Relaxed structures from a DFT study of the reaction O-SiH3* + H → O-SiH2* + H2 (hydrogen abstraction by a radical; following O-H* + SiH3(NiPr2) → O-SiH3* + HNiPr2; the grafted Si is bonded to one O of the surface) on α-cristobalite SiO2(101) with 4.9 single silanols per nm²

They can include metastable forms, forms that only their symmetry keeps from distorting, and reference structures, such as a clean host or a free molecule. Many lattices were held, and may come from another functional. Learned potentials proposed many of the starting structures, and made any amorphous part.

A slab (17 H, 64 O and 33 Si atoms, net moment 1 μB), relaxed in r2SCAN+rVV10 with the first 40 atoms held:
114
Lattice="12.8567 0 0 -2.0524 12.6918 0 0 0 25" pbc="T T F"
H 7.08 2.814 6
H 3.353 5.987 6
H -0.375 9.16 6
H 8.755 12.333 6
H 1.73 0.184 6.474
H 10.859 3.357 6.474
H 7.132 6.53 6.474
H 3.405 9.703 6.474
O 5.86 1.102 7.332
O 2.133 4.275 7.332
O 11.262 7.448 7.332
O 7.535 10.621 7.332
Si 6.589 2.542 7.355
Si 2.862 5.715 7.355
Si -0.866 8.888 7.355
Si 8.264 12.061 7.355
Si 2.254 0.294 7.843
O 9.266 0.518 7.774
Si 11.383 3.467 7.843
O 5.539 3.691 7.774
Si 7.656 6.64 7.843
O 1.812 6.864 7.774
Si 3.929 9.813 7.843
O 10.942 10.037 7.774
O 0 2.816 7.898
O 9.129 5.989 7.898
O 5.402 9.162 7.898
O 1.675 12.335 7.898
Si 5.232 0.017 8.345
O 2.383 1.84 8.29
Si 1.505 3.19 8.345
O 11.512 5.013 8.29
Si 10.634 6.363 8.345
O 7.785 8.186 8.29
Si 6.907 9.536 8.345
O 4.058 11.358 8.29
O 7.806 2.577 8.414
O 4.078 5.75 8.414
O 0.351 8.923 8.414
O 9.48 12.096 8.414
Si 9.108 1.719 8.854
O 10.409 2.676 8.866
Si 5.38 4.894 8.853
O 6.682 5.849 8.865
Si 1.651 8.065 8.854
O 2.953 9.022 8.867
Si 10.775 11.238 8.85
O -0.772 12.187 8.869
O 5.234 0.622 9.847
O 1.534 3.829 9.825
O 10.669 7.013 9.818
O 6.937 10.184 9.819
O 10.525 10.665 10.339
O 8.928 1.151 10.355
O 5.197 4.331 10.358
O 1.46 7.491 10.354
O 0.126 2.12 11.236
O 9.227 5.322 11.21
O 5.463 8.522 11.212
Si 4.607 0.403 11.318
Si 0.872 3.559 11.266
Si 9.997 6.747 11.254
Si 6.261 9.933 11.256
O 1.743 11.692 11.346
O -0.171 4.746 11.604
O 8.963 7.938 11.592
O 5.251 11.144 11.594
O 3.613 1.63 11.665
Si 9.416 1.358 11.888
Si 5.688 4.556 11.887
Si 1.932 7.68 11.893
Si 11.04 10.829 11.863
O -0.349 10.174 11.997
O 10.89 0.744 12.123
O 7.156 3.937 12.132
O 3.413 7.086 12.126
O 9.533 2.922 12.274
O 5.806 6.123 12.263
O 2.03 9.241 12.305
O -1.661 12.384 12.279
O 5.781 0.413 12.432
Si 12.442 1.09 12.376
O 2.031 3.604 12.393
Si 8.706 4.304 12.367
O 11.158 6.764 12.382
Si 4.954 7.491 12.362
O 7.42 9.931 12.385
Si 1.158 10.595 12.383
Si -0.391 5.882 12.741
Si 8.73 9.055 12.745
O 8.367 0.579 12.835
Si 3.371 2.785 12.778
O 4.638 3.785 12.846
O 0.892 6.864 12.829
O 10.009 10.045 12.835
Si 5.064 12.247 12.772
O -0.188 1.782 13.835
O 8.936 5.019 13.816
O 5.163 8.205 13.816
O 1.206 11.199 13.873
H 0.71 1.731 14.191
O 3.017 2.15 14.235
H 9.84 4.97 14.161
O -0.757 5.172 14.162
H 6.067 8.179 14.164
O 8.375 8.321 14.154
H 4.92 10.554 14.228
O 4.862 11.518 14.203
H -0.375 4.303 14.334
H 8.701 7.42 14.276
H 3.678 1.599 14.681
Si 1.723 11.682 15.342
H 2.613 10.667 15.953
H 0.526 11.93 16.189
